Relaxed structures from a DFT study of these cases:
- solid Sc(C8H17N2)3 (C8H17N2 has SMILES CC[N-]C(C)=NC(C)(C)C); molecular crystal, 4 formula units per primitive cell, hypothetical packing copied from the Gd analogue
- gaseous Sc(C8H17N2)3 (C8H17N2 has SMILES CC[N-]C(C)=NC(C)(C)C); 4 formula units per primitive cell, hypothetical packing copied from the Gd analogue

They can include metastable forms, forms that only their symmetry keeps from distorting, and reference structures, such as a clean host or a free molecule. Many lattices were held, and may come from another functional.

The crystal (Sc(C8H17N2)3), relaxed in rev-vdW-DF2 with the lattice free:
{"group": "P2_1/c", "cell": {"a": 9.563, "b": 19.15, "c": 16.481, "beta": 115.2}, "sites": [["C", "4e", 0.0191, 0.6075, 0.4895], ["C", "4e", 0.0242, 0.0641, 0.3779], ["C", "4e", 0.0535, 0.0501, 0.2944], ["C", "4e", 0.0715, 0.1192, 0.252], ["C", "4e", 0.0879, 0.6013, 0.5905], ["C", "4e", 0.0903, 0.5134, 0.275], ["C", "4e", 0.1021, 0.2396, 0.9288], ["C", "4e", 0.1048, 0.6249, 0.9507], ["C", "4e", 0.1095, 0.1708, 0.8819], ["C", "4e", 0.123, 0.1909, 0.7953], ["C", "4e", 0.1906, 0.6874, 0.9374], ["C", "4e", 0.256, 0.1292, 0.9406], ["C", "4e", 0.3007, 0.5352, 0.5846], ["C", "4e", 0.3167, 0.0798, 0.6174], ["C", "4e", 0.3287, 0.7213, 0.85], ["C", "4e", 0.3338, 0.0202, 0.357], ["C", "4e", 0.344, 0.6868, 0.2028], ["C", "4e", 0.3631, 0.7098, 0.3997], ["C", "4e", 0.3889, 0.2316, 0.1925], ["C", "4e", 0.3968, 0.0874, 0.408], ["C", "4e", 0.403, 0.0163, 0.6068], ["C", "4e", 0.431, 0.0128, 0.1446], ["C", "4e", 0.4438, 0.7479, 0.7436], ["C", "4e", 0.45, 0.7066, 0.6652], ["H", "4e", 0.0028, 0.0552, 0.0417], ["H", "4e", 0.0065, 0.2279, 0.3825], ["H", "4e", 0.0084, 0.6103, 0.8868], ["H", "4e", 0.0099, 0.0145, 0.4073], ["H", "4e", 0.0181, 0.2183, 0.7491], ["H", "4e", 0.0371, 0.6492, 0.2724], ["H", "4e", 0.0579, 0.637, 0.9995], ["H", "4e", 0.0746, 0.5015, 0.336], ["H", "4e", 0.0828, 0.5946, 0.1409], ["H", "4e", 0.085, 0.2317, 0.9901], ["H", "4e", 0.0889, 0.137, 0.0392], ["H", "4e", 0.0987, 0.1081, 0.1947], ["H", "4e", 0.1031, 0.6331, 0.4695], ["H", "4e", 0.1109, 0.0362, 0.748], ["H", "4e", 0.1114, 0.7333, 0.9179], ["H", "4e", 0.1185, 0.0933, 0.4302], ["H", "4e", 0.1379, 0.1442, 0.7608], ["H", "4e", 0.1626, 0.153, 0.299], ["H", "4e", 0.1819, 0.5794, 0.9748], ["H", "4e", 0.1914, 0.0704, 0.5861], ["H", "4e", 0.1936, 0.5465, 0.2931], ["H", "4e", 0.2106, 0.2307, 0.4478], ["H", "4e", 0.2205, 0.5049, 0.5258], ["H", "4e", 0.2235, 0.2251, 0.8104], ["H", "4e", 0.2251, 0.7032, 0.1593], ["H", "4e", 0.2543, 0.6819, 0.386], ["H", "4e", 0.2602, 0.0797, 0.9077], ["H", "4e", 0.2631, 0.117, 0.0075], ["H", "4e", 0.2866, 0.7013, 0.0027], ["H", "4e", 0.3112, 0.1162, 0.4225], ["H", "4e", 0.3154, 0.2216, 0.6706], ["H", "4e", 0.3323, 0.6935, 0.6157], ["H", "4e", 0.3397, 0.1968, 0.2271], ["H", "4e", 0.34, 0.6504, 0.2534], ["H", "4e", 0.3421, 0.1261, 0.5863], ["H", "4e", 0.3501, 0.5764, 0.5567], ["H", "4e", 0.3521, 0.0921, 0.6888], ["H", "4e", 0.3586, 0.0037, 0.5344], ["H", "4e", 0.3595, 0.1596, 0.9501], ["H", "4e", 0.3739, 0.5296, 0.138], ["H", "4e", 0.3815, 0.2042, 0.1322], ["H", "4e", 0.3856, 0.0552, 0.1721], ["H", "4e", 0.3882, 0.6575, 0.1611], ["H", "4e", 0.4182, 0.7199, 0.4724], ["H", "4e", 0.4378, 0.1217, 0.3688], ["H", "4e", 0.4381, 0.6751, 0.3833], ["H", "4e", 0.4826, 0.0161, 0.7983], ["H", "4e", 0.4849, 0.1576, 0.8111], ["H", "4e", 0.4898, 0.0362, 0.1063], ["H", "4e", 0.493, 0.2379, 0.8683], ["H", "4e", 0.497, 0.0767, 0.4722], ["N", "4e", 0.0327, 0.6292, 0.6455], ["N", "4e", 0.1846, 0.0026, 0.3129], ["N", "4e", 0.2205, 0.5655, 0.6335], ["N", "4e", 0.247, 0.6729, 0.8702], ["N", "4e", 0.3714, 0.7016, 0.7859], ["N", "4e", 0.4318, 0.5287, 0.8534], ["Sc", "4e", 0.2457, 0.5987, 0.7675]]}

A free molecule (24 C, 51 H, 6 N and 1 Sc atoms), relaxed in rev-vdW-DF2:
82
pbc="F F F"
H 4.814 1.04 0.834
H 3.529 0.85 -0.39
H 3.684 -0.347 0.912
H -2.194 -2.775 0.697
H -3.205 -3.684 -0.461
H -1.469 -3.416 -0.794
H -0.273 -2.886 4.312
H -1.136 -1.823 3.168
H 0.496 -1.383 3.712
H -1.611 0.045 4.297
H -2.984 1.165 4.486
H -1.322 1.771 4.599
H -1.778 3.491 2.559
H -3.454 2.912 2.704
H -2.612 2.829 1.134
H -2.763 -0.725 2.143
H -3.119 0.461 0.867
H -4.035 0.502 2.405
H -2.323 3.374 -1.681
H -1.034 4.59 -1.832
H -1.189 3.632 -0.335
H -1.262 2.341 -3.975
H 0.438 1.822 -3.915
H 0.028 3.555 -3.889
H 1.163 2.94 -0.416
H 1.365 3.954 -1.879
H 1.869 2.241 -1.893
H 1.04 -0.095 -2.96
H 2.395 -0.64 -4.001
H 2.723 0.169 -2.443
H 0.095 -2.401 -3.074
H 1.053 -3.837 -2.641
H 1.47 -2.909 -4.099
H 4.114 -1.719 -1.624
H 3.9 -2.419 -3.251
H 3.6 -3.411 -1.811
H 1.368 2.171 3.983
H 1.337 3.415 2.725
H -0.148 3.033 3.63
H -2.908 0.121 -3.342
H -3.767 0.679 -1.901
H -2.822 1.835 -2.872
H 2.105 -4.336 -1.001
H 0.844 -4.672 0.21
H 2.477 -4.239 0.735
H 2.938 2.618 1.289
H 3.131 1.445 2.604
H -2.924 -1.894 -2.163
H -3.667 -1.26 -0.684
H 1.398 -3.464 2.592
H -0.231 -3.843 2.008
N 1.455 1.1 1.358
N -1.634 -0.711 -0.973
N 0.662 -2.128 1.128
N -0.726 0.97 1.883
N -0.547 1.198 -1.436
N 1.505 -1.643 -0.898
C 3.772 0.724 0.676
C -2.379 -2.962 -0.372
C -0.151 -2.231 3.436
C -1.969 1.059 4.07
C -2.482 2.717 2.22
C -3.046 0.322 1.955
C -1.275 3.591 -1.431
C -0.282 2.56 -3.531
C 1.114 2.946 -1.515
C 2.049 -0.53 -2.961
C 1.114 -2.823 -3.059
C 3.493 -2.4 -2.227
C 0.748 2.603 3.179
C -2.844 0.814 -2.487
C 1.71 -4.035 -0.031
C 2.821 1.541 1.543
C -2.716 -1.664 -1.097
C 0.445 -2.999 2.266
C -2.003 1.287 2.543
C -0.293 2.54 -1.987
C 2.037 -1.89 -2.248
C 0.455 1.545 2.138
C -1.645 0.46 -1.635
C 1.305 -2.578 0.037
Sc 0.161 -0.21 0.18

A free molecule (24 C, 51 H, 6 N and 1 Sc atoms), relaxed in rev-vdW-DF2:
82
pbc="F F F"
H 0.859 -4.141 2.66
H -0.137 -3.323 1.416
H -0.313 -2.877 3.13
H -3.185 1.182 -1.226
H -3.699 1.846 -2.803
H -2.788 0.309 -2.722
H -4.195 -1.247 2.839
H -2.416 -1.069 2.9
H -3.136 -2.525 2.176
H -2.552 1.559 2.841
H -2.2 3.11 3.649
H -1.472 1.607 4.252
H 0.946 2.75 3.922
H 0.109 4.206 3.341
H 1.329 3.406 2.313
H -1.551 4.136 1.5
H -1.917 2.604 0.653
H -0.321 3.37 0.448
H 3.025 3.46 -0.761
H 4.453 2.669 -0.058
H 2.864 2.522 0.743
H 4.901 1.281 -2.21
H 3.532 2.061 -3.029
H 3.585 0.288 -2.891
H 3.469 -0.865 -0.681
H 3.132 0.051 0.808
H 4.719 0.22 -0.011
H 1.587 -1.32 -2.517
H 1.966 -2.967 -3.115
H 2.004 -2.614 -1.363
H -0.605 -1.382 -3.741
H -1.747 -2.736 -3.549
H -0.185 -3.009 -4.354
H 0.423 -4.468 -0.888
H 0.468 -4.859 -2.628
H -1.091 -4.673 -1.799
H 1.821 -0.056 4.198
H 0.365 0.911 4.514
H 0.251 -0.858 4.375
H 2.125 3.35 -2.545
H 0.824 2.883 -3.665
H 0.447 3.87 -2.247
H -2.646 -3.515 -1.863
H -3.756 -2.166 -1.538
H -3.363 -3.317 -0.249
H 2.226 -2.476 1.423
H 2.062 -1.979 3.11
H -1.347 2.237 -3.46
H -1.723 3.097 -1.956
H -4.134 -1.083 0.339
H -3.417 0.346 1.088
N 0.96 -0.859 1.677
N -0.506 1.371 -1.722
N -2.013 -0.912 0.225
N -0.056 1.128 1.812
N 1.635 1.016 -1.15
N -0.538 -1.94 -1.103
C 0.414 -3.179 2.358
C -2.892 1.311 -2.278
C -3.257 -1.436 2.292
C -1.765 2.146 3.34
C 0.515 3.228 3.032
C -1.129 3.174 1.171
C 3.371 2.56 -0.234
C 3.811 1.23 -2.367
C 3.636 0.095 -0.169
C 1.48 -2.396 -2.308
C -0.682 -2.462 -3.536
C -0.066 -4.281 -1.857
C 0.746 0.042 3.977
C 1.08 3.042 -2.604
C -2.945 -2.78 -1.115
C 1.496 -2.11 2.168
C -1.58 2.081 -2.386
C -3.262 -0.737 0.928
C -0.588 2.377 2.37
C 3.079 1.258 -1.009
C -0.005 -2.775 -2.186
C 0.538 0.129 2.478
C 0.768 1.789 -1.816
C -1.804 -1.887 -0.671
Sc -0.037 -0.03 -0.086
